Relaxed structures: Pm-3m ScAl3(111) on Fm-3m BaF2(111)

4 cells of ScAl3(111) on 7 of BaF2(111), with [01-1] along [2-31]; the film is strained by −0.2% and −0.2% in the plane and +0.3% along its normal. The learned potential PET-MAD placed the film on the substrate, for up to three pairs of terminations. DFT then relaxed up to 6 Å on each side of the interface, with the rest of the substrate held and the rest of the film rigid, and the same atoms of each slab alone.

The interface (60 Al, 42 Ba, 84 F and 20 Sc atoms), relaxed in r2SCAN+rVV10:
206
Lattice="-2.1762 11.3079 0 -8.7048 -7.5386 0 0 0 44.8" pbc="T T F"
F -6.528 -3.771 6.624
F -8.704 -0.002 6.624
F -4.352 -0.002 6.624
F -6.528 3.768 6.624
F -2.176 3.768 6.624
F -4.352 7.537 6.624
F -2.176 11.306 6.624
Ba -8.708 -2.518 7.449
Ba -4.355 -2.518 7.449
Ba -6.532 1.251 7.449
Ba -2.179 1.251 7.449
Ba -8.708 5.02 7.449
Ba -4.355 5.02 7.449
Ba -2.179 8.79 7.449
F -8.706 -5.029 8.357
F -6.529 -1.26 8.357
F -2.177 -1.26 8.357
F -8.706 2.509 8.357
F -4.353 2.509 8.357
F -6.529 6.278 8.357
F -2.177 6.278 8.357
F -8.704 -2.511 10.094
F -4.352 -2.511 10.094
F -6.528 1.258 10.094
F -2.175 1.258 10.094
F -8.704 5.028 10.094
F -4.352 5.028 10.094
F -2.175 8.797 10.094
Ba -8.709 -5.026 11.003
Ba -6.533 -1.257 11.003
Ba -2.181 -1.257 11.003
Ba -8.709 2.512 11.003
Ba -4.357 2.512 11.003
Ba -6.533 6.282 11.003
Ba -2.181 6.282 11.003
F -6.529 -3.769 11.904
F -8.705 0 11.904
F -4.352 0 11.904
F 0 0 11.904
F -6.529 3.769 11.904
F -2.176 3.769 11.904
F -4.352 7.539 11.904
F -8.705 -5.026 13.681
F -6.529 -1.256 13.681
F -2.176 -1.256 13.681
F -8.705 2.513 13.681
F -4.352 2.513 13.681
F -6.529 6.282 13.681
F -2.176 6.282 13.681
Ba -6.529 -3.769 14.57
Ba -8.705 0 14.57
Ba -4.352 0 14.57
Ba 0 0 14.57
Ba -6.529 3.769 14.57
Ba -2.176 3.769 14.57
Ba -4.352 7.539 14.57
F -8.705 -2.513 15.458
F -4.352 -2.513 15.458
F -6.529 1.256 15.458
F -2.176 1.256 15.458
F -8.705 5.026 15.458
F -4.352 5.026 15.458
F -2.176 8.795 15.458
F -6.529 -3.769 17.235
F -8.705 0 17.235
F -4.352 0 17.235
F 0 0 17.235
F -6.529 3.769 17.235
F -2.176 3.769 17.235
F -4.352 7.539 17.235
Ba -8.705 -2.513 18.123
Ba -4.352 -2.513 18.123
Ba -6.529 1.256 18.123
Ba -2.176 1.256 18.123
Ba -8.705 5.026 18.123
Ba -4.352 5.026 18.123
Ba -2.176 8.795 18.123
F -8.705 -5.026 19.012
F -6.529 -1.256 19.012
F -2.176 -1.256 19.012
F -8.705 2.513 19.012
F -4.352 2.513 19.012
F -6.529 6.282 19.012
F -2.176 6.282 19.012
F -8.705 -2.513 20.789
F -4.352 -2.513 20.789
F -6.529 1.256 20.789
F -2.176 1.256 20.789
F -8.705 5.026 20.789
F -4.352 5.026 20.789
F -2.176 8.795 20.789
Ba -2.177 6.282 21.65
Ba -8.698 -5.03 21.701
Ba -6.516 -1.252 21.679
Ba -2.187 -1.25 21.681
Ba -8.707 2.519 21.703
Ba -4.354 2.498 21.68
Ba -6.533 6.276 21.702
F -6.535 -3.726 22.55
F -8.701 -0.081 22.586
F -6.487 3.75 22.551
F -2.247 3.805 22.584
F -4.287 7.58 22.587
F -2.211 11.276 22.55
F -4.351 -0.001 22.685
F -8.962 -4.955 24.293
F -8.653 2.246 24.302
F -6.327 6.446 24.3
F -6.458 -1.297 24.416
F -2.176 -1.184 24.42
F -4.422 2.468 24.419
F -2.176 6.278 24.403
F -8.706 5.021 24.461
Ba -8.654 -7.453 25.191
Ba -6.469 -3.863 25.189
Ba -8.678 -0.151 25.249
Ba -6.636 3.761 25.19
Ba -2.31 3.813 25.247
Ba -4.246 7.622 25.258
Ba -4.349 -0.005 25.377
F -4.216 -2.624 26.306
F -6.701 1.188 26.32
F -2.146 1.434 26.315
F -8.706 -3.18 26.367
F -10.326 1.552 26.377
F -4.903 5.33 26.38
Al -3.905 -2.8 28.236
Al -6.997 1.007 28.231
Al -2.173 1.783 28.233
Sc -9.894 1.867 28.45
Sc -8.67 -3.687 28.452
Sc -5.396 5.589 28.458
Al -8.143 -6.561 28.603
Al -5.965 -4.763 28.59
Al -7.694 3.769 28.602
Al -6.529 -1.741 28.654
Al -1.769 -1.009 28.655
Al -9.206 -0.873 28.723
Al -4.757 2.745 28.669
Al -2.66 4.648 28.717
Al -3.397 7.538 28.73
Sc -4.357 0.001 28.941
Al -7.619 -5.026 30.939
Al -9.267 3.463 30.944
Al -7.089 5.331 30.939
Sc -5.434 -3.126 31.016
Al -8.155 -2.179 30.988
Sc -1.123 0.642 31.016
Al -8.731 0.65 30.988
Sc -6.536 2.489 31.012
Al -1.619 3.462 30.991
Al -4.359 4.386 30.991
Al -4.918 7.212 30.993
Al -2.748 9.119 30.993
Al -3.238 -1.29 31.074
Al -6.04 -0.328 31.072
Al -3.807 1.626 31.076
Sc -2.189 6.287 31.08
Al -7.081 -3.446 33.385
Al -4.905 -1.561 33.385
Sc -7.625 -0.619 33.385
Al -2.729 0.324 33.385
Al -5.449 1.266 33.385
Al -8.169 2.208 33.385
Al -0.553 2.208 33.385
Sc -3.273 3.151 33.385
Al -5.993 4.093 33.385
Sc -8.713 5.035 33.385
Al -1.097 5.035 33.385
Al -3.817 5.978 33.385
Al -6.537 6.92 33.385
Al -1.641 7.862 33.385
Sc -4.361 8.805 33.385
Al -2.185 10.689 33.385
Sc -8.715 -3.76 35.703
Sc -4.363 0.009 35.703
Sc -9.803 1.894 35.703
Sc -5.451 5.663 35.703
Al -8.162 -6.584 35.765
Al -6.001 -4.716 35.767
Al -3.81 -2.815 35.765
Al -6.547 -1.867 35.768
Al -9.25 -0.93 35.765
Al -1.648 -0.946 35.767
Al -7.089 0.938 35.767
Al -2.194 1.902 35.768
Al -4.898 2.839 35.765
Al -7.635 3.787 35.768
Al -2.736 4.708 35.767
Al -3.282 7.556 35.768
Sc -5.455 -3.132 38.082
Sc -1.102 0.638 38.082
Sc -6.543 2.522 38.082
Sc -2.19 6.292 38.082
Al -7.614 -5.033 38.17
Al -8.166 -2.165 38.172
Al -3.261 -1.264 38.17
Al -6.016 -0.306 38.169
Al -8.702 0.621 38.17
Al -3.814 1.604 38.172
Al -9.254 3.489 38.172
Al -1.663 3.463 38.169
Al -4.349 4.39 38.17
Al -7.104 5.348 38.169
Al -4.902 7.258 38.172
Al -2.751 9.117 38.169

The strained slab of Pm-3m ScAl3(111) alone (60 Al and 20 Sc atoms), relaxed in r2SCAN+rVV10:
80
Lattice="-2.1762 11.3079 0 -8.7048 -7.5386 0 0 0 23.04" pbc="T T F"
Al -8.138 -6.621 6.677
Al -6.001 -4.754 6.665
Al -3.786 -2.852 6.677
Al -6.565 -1.89 6.676
Al -9.226 -0.967 6.677
Al -1.649 -0.985 6.665
Al -7.089 0.899 6.665
Al -2.212 1.88 6.677
Al -4.874 2.802 6.677
Al -7.653 3.764 6.677
Al -2.737 4.669 6.665
Al -3.3 7.534 6.677
Sc -8.714 -3.79 6.841
Sc -4.361 -0.021 6.841
Sc -9.802 1.864 6.841
Sc -5.449 5.633 6.841
Al -7.614 -5.066 9.127
Al -8.161 -2.196 9.128
Al -3.261 -1.297 9.127
Al -6.015 -0.343 9.127
Al -8.702 0.588 9.127
Al -3.809 1.573 9.128
Al -1.662 3.426 9.127
Al -9.249 3.458 9.128
Al -4.349 4.357 9.127
Al -7.103 5.311 9.127
Al -4.897 7.227 9.128
Al -2.751 9.08 9.127
Sc -5.451 -3.167 9.178
Sc -1.099 0.602 9.178
Sc -6.539 2.487 9.178
Sc -2.187 6.256 9.178
Al -7.08 -3.471 11.518
Al -4.903 -1.587 11.518
Sc -7.624 -0.644 11.518
Al -2.727 0.298 11.518
Al -5.447 1.24 11.518
Al -8.168 2.183 11.518
Al -0.551 2.183 11.518
Sc -3.271 3.125 11.518
Al -5.991 4.067 11.518
Sc -8.712 5.01 11.518
Al -1.095 5.01 11.518
Al -3.815 5.952 11.518
Al -6.536 6.894 11.518
Al -1.639 7.836 11.518
Sc -4.359 8.779 11.518
Al -2.183 10.664 11.518
Sc -8.714 -3.785 13.836
Sc -4.361 -0.016 13.836
Sc -9.802 1.869 13.836
Sc -5.449 5.638 13.836
Al -8.16 -6.61 13.899
Al -5.999 -4.741 13.9
Al -3.808 -2.841 13.899
Al -6.545 -1.893 13.901
Al -9.248 -0.956 13.899
Al -1.647 -0.972 13.9
Al -7.087 0.913 13.9
Al -2.193 1.876 13.901
Al -4.896 2.813 13.899
Al -7.633 3.761 13.901
Al -2.735 4.682 13.9
Al -3.281 7.53 13.901
Sc -5.453 -3.157 16.215
Sc -1.1 0.612 16.215
Sc -6.541 2.497 16.215
Sc -2.188 6.266 16.215
Al -7.612 -5.059 16.303
Al -8.165 -2.19 16.305
Al -3.26 -1.29 16.303
Al -6.014 -0.332 16.303
Al -8.7 0.595 16.303
Al -3.812 1.579 16.305
Al -1.662 3.437 16.303
Al -9.253 3.464 16.305
Al -4.348 4.364 16.303
Al -7.102 5.322 16.303
Al -4.9 7.233 16.305
Al -2.75 9.091 16.303
